Relaxed surfaces of MoSeTe (P63mc)

Miller indices refer to the conventional cell with roughly a = 3.4 Å, c = 13.6 Å. A slab's termination, or an adsorbate's site, needn't be the most stable one. Unless it was free, the lattice is the bulk crystal's, which may come from another functional.

A (0001) slab (2 Mo, 2 Se and 2 Te atoms), relaxed in r2SCAN+rVV10 with the first 2 atoms held:
6
Lattice="3.4221 0 0 -1.711 2.9636 0 0 0 24.8319" pbc="T T F"
Te 0 1.976 10.747
Se 1.711 0.988 14.085
Se 0 1.976 7.292
Mo 1.711 0.988 8.896
Mo 0 1.976 15.691
Te 1.711 0.988 17.539

A (11-20) slab (16 Mo, 16 Se and 16 Te atoms), relaxed in r2SCAN+rVV10:
48
Lattice="5.9272 0 0 0 13.589 0 0 0 28.2683" pbc="T T F"
Se 4.375 2.993 6.566
Te 2.887 10.042 7.786
Mo 2.448 3.183 7.917
Te 0.962 5.204 8.729
Te 5.041 11.98 8.717
Se 0.921 1.697 9.118
Mo 4.597 3.331 9.065
Se 5.083 8.495 9.065
Mo 0.929 10.126 9.377
Te 3.923 5.371 10.564
Mo 3.82 10.243 10.592
Te 1.975 12.201 10.709
Se 3.899 1.762 10.8
Mo 1.975 3.456 10.772
Se 2.018 8.515 10.941
Te 4.92 12.086 12.314
Mo 4.94 3.52 12.37
Te 0.979 5.372 12.389
Se 4.936 8.774 12.403
Se 0.964 1.9 12.481
Mo 1.07 10.314 12.462
Se 3.941 1.925 14.07
Mo 1.983 3.534 14.115
Te 3.95 5.401 14.078
Se 1.986 8.719 14.198
Mo 3.944 10.328 14.153
Te 1.977 12.195 14.19
Mo 4.857 3.519 15.806
Se 4.964 8.695 15.787
Se 0.991 1.98 15.865
Mo 0.987 10.315 15.898
Te 4.948 12.167 15.879
Te 1.007 5.291 15.954
Se 3.909 1.721 17.327
Se 2.029 8.556 17.468
Mo 3.952 10.251 17.496
Te 3.953 5.407 17.559
Mo 2.108 3.448 17.677
Te 2.004 12.165 17.704
Mo 4.998 3.332 18.891
Se 0.844 1.7 19.203
Se 5.007 8.491 19.15
Mo 1.33 10.125 19.203
Te 4.965 11.998 19.539
Te 0.886 5.186 19.552
Mo 3.479 9.978 20.352
Te 3.041 3.248 20.482
Se 1.553 9.788 21.702

A (11-28) slab (20 Mo, 20 Se and 20 Te atoms), relaxed in r2SCAN+rVV10 with the first 20 atoms held:
60
Lattice="5.9272 0 0 0 19.2881 0 0 0 26.6774" pbc="T T F"
Mo 3.951 7.177 12.043
Mo 1.976 16.821 12.043
Se 4.939 4.835 12.112
Se 0.988 14.479 12.112
Te 0.988 0.055 12.155
Te 4.939 9.699 12.155
Mo 0.988 5.963 13.249
Mo 4.939 15.607 13.249
Se 1.976 3.62 13.317
Se 3.951 13.264 13.317
Te 1.976 8.485 13.36
Te 3.951 18.129 13.36
Se 4.939 2.406 14.523
Mo 3.951 4.749 14.454
Se 0.988 12.05 14.523
Mo 1.976 14.393 14.454
Te 4.939 7.27 14.565
Te 0.988 16.914 14.565
Te 1.976 6.056 15.771
Te 3.951 15.7 15.771
Se 5.104 9.477 7.248
Se 0.823 19.121 7.248
Te 2.986 1.851 7.441
Te 2.941 11.495 7.441
Se 2.053 8.177 8.532
Se 3.874 17.821 8.532
Mo 4.962 0.775 8.583
Mo 0.965 10.419 8.583
Te 0.85 2.529 9.492
Te 5.077 12.173 9.492
Mo 3.853 9.621 9.582
Mo 2.075 19.265 9.582
Se 4.949 7.302 9.727
Se 0.979 16.946 9.727
Se 1.99 6.01 10.93
Mo 1.053 8.367 10.863
Se 3.937 15.654 10.93
Mo 4.874 18.012 10.863
Te 3.942 1.308 10.999
Te 1.986 10.952 10.999
Se 2.021 1.166 15.567
Se 3.906 10.81 15.567
Mo 0.983 3.513 15.694
Mo 4.945 13.157 15.694
Se 0.929 9.574 16.718
Se 4.999 19.218 16.718
Mo 3.933 2.323 16.816
Mo 1.994 11.967 16.816
Te 4.931 4.816 17.001
Te 0.996 14.46 17.001
Mo 1.323 1.028 17.906
Mo 4.604 10.672 17.906
Te 1.983 3.543 18.289
Te 3.944 13.187 18.289
Mo 3.471 0.1 18.618
Mo 2.456 9.744 18.618
Se 4.39 8.625 19.384
Se 1.538 18.269 19.384
Te 4.96 2.098 19.484
Te 0.968 11.742 19.484

A (10-13) slab (20 Mo, 20 Se and 20 Te atoms), relaxed in r2SCAN+rVV10 with the first 22 atoms held:
60
Lattice="6.8441 0 0 1.711 16.2391 0 0 0 26.9798" pbc="T T F"
Mo 1.711 5.821 11.474
Mo 5.133 5.821 11.474
Te 3.422 7.914 11.663
Te 6.844 7.914 11.663
Se 3.422 11.788 11.837
Se 6.844 11.788 11.837
Mo 1.711 13.67 11.887
Mo 5.133 13.67 11.887
Se 1.711 3.399 12.25
Se 5.133 3.399 12.25
Te 3.422 14.682 13.729
Te 6.844 14.682 13.729
Mo 3.422 4.198 13.954
Mo 6.844 4.198 13.954
Te 1.711 6.292 14.143
Te 5.133 6.292 14.143
Se 1.711 10.166 14.317
Se 5.133 10.166 14.317
Mo 3.422 12.047 14.367
Mo 6.844 12.047 14.367
Se 3.422 1.776 14.73
Se 6.844 1.776 14.73
Te 1.99 0.141 7.325
Te 4.849 0.139 7.325
Se 1.711 6.695 7.423
Te 5.132 8.664 7.631
Mo 3.423 7.296 9.08
Mo 6.843 7.297 9.08
Te 1.711 9.455 9.252
Se 5.133 13.159 9.346
Se 1.711 13.259 9.358
Mo 3.509 15.03 9.5
Mo 6.757 15.03 9.501
Se 3.433 4.929 9.801
Se 6.833 4.931 9.8
Te 3.421 0.115 11.143
Te 6.844 0.064 11.082
Te 1.711 12.96 16.278
Te 5.133 13.003 16.26
Mo 1.711 2.504 16.45
Mo 5.134 2.512 16.488
Se 3.44 8.433 16.552
Se 6.825 8.433 16.551
Te 3.394 4.605 16.657
Te 6.872 4.606 16.657
Se 5.135 0.016 16.818
Mo 5.134 10.36 16.821
Mo 1.71 10.32 16.861
Se 1.71 0.037 17.243
Mo 3.716 0.884 18.648
Mo 6.55 0.884 18.649
Mo 3.797 8.597 18.91
Mo 6.469 8.596 18.909
Te 3.437 11.171 18.874
Te 6.829 11.171 18.875
Te 5.133 3.079 19.151
Te 1.711 2.662 19.254
Se 1.711 7.709 19.892
Se 6.844 15.923 20.237
Se 5.133 7.11 20.289

A (10-13) slab (20 Mo, 20 Se and 20 Te atoms), relaxed in r2SCAN+rVV10 with the first 22 atoms held:
60
Lattice="6.8441 0 0 1.711 16.2391 0 0 0 26.9798" pbc="T T F"
Mo 1.711 5.821 11.474
Mo 5.133 5.821 11.474
Te 3.422 7.914 11.663
Te 6.844 7.914 11.663
Se 3.422 11.788 11.837
Se 6.844 11.788 11.837
Mo 1.711 13.67 11.887
Mo 5.133 13.67 11.887
Se 1.711 3.399 12.25
Se 5.133 3.399 12.25
Te 3.422 14.682 13.729
Te 6.844 14.682 13.729
Mo 3.422 4.198 13.954
Mo 6.844 4.198 13.954
Te 1.711 6.292 14.143
Te 5.133 6.292 14.143
Se 1.711 10.166 14.317
Se 5.133 10.166 14.317
Mo 3.422 12.047 14.367
Mo 6.844 12.047 14.367
Se 3.422 1.776 14.73
Se 6.844 1.776 14.73
Te 1.997 0.139 7.327
Te 4.854 0.139 7.331
Se 1.711 6.694 7.44
Te 5.133 8.686 7.624
Mo 3.44 7.307 9.081
Mo 6.827 7.308 9.081
Te 1.712 9.459 9.21
Se 5.133 13.157 9.345
Se 1.712 13.26 9.357
Mo 3.51 15.03 9.505
Mo 6.757 15.029 9.508
Se 3.432 4.935 9.798
Se 6.834 4.936 9.798
Te 3.421 0.116 11.149
Te 6.845 0.067 11.085
Te 1.71 12.962 16.277
Te 5.133 13.006 16.258
Mo 1.711 2.499 16.451
Mo 5.134 2.511 16.484
Se 3.436 8.433 16.555
Se 6.829 8.433 16.555
Te 3.394 4.602 16.658
Te 6.873 4.602 16.658
Se 5.135 0.018 16.817
Mo 5.134 10.363 16.82
Mo 1.71 10.323 16.863
Se 1.71 0.033 17.235
Mo 3.714 0.863 18.653
Mo 6.553 0.863 18.655
Mo 3.793 8.611 18.909
Mo 6.472 8.611 18.908
Te 3.44 11.187 18.872
Te 6.825 11.187 18.873
Te 5.133 3.056 19.148
Te 1.711 2.647 19.248
Se 1.71 7.847 19.994
Se 5.132 7.067 20.221
Se 6.843 15.902 20.245
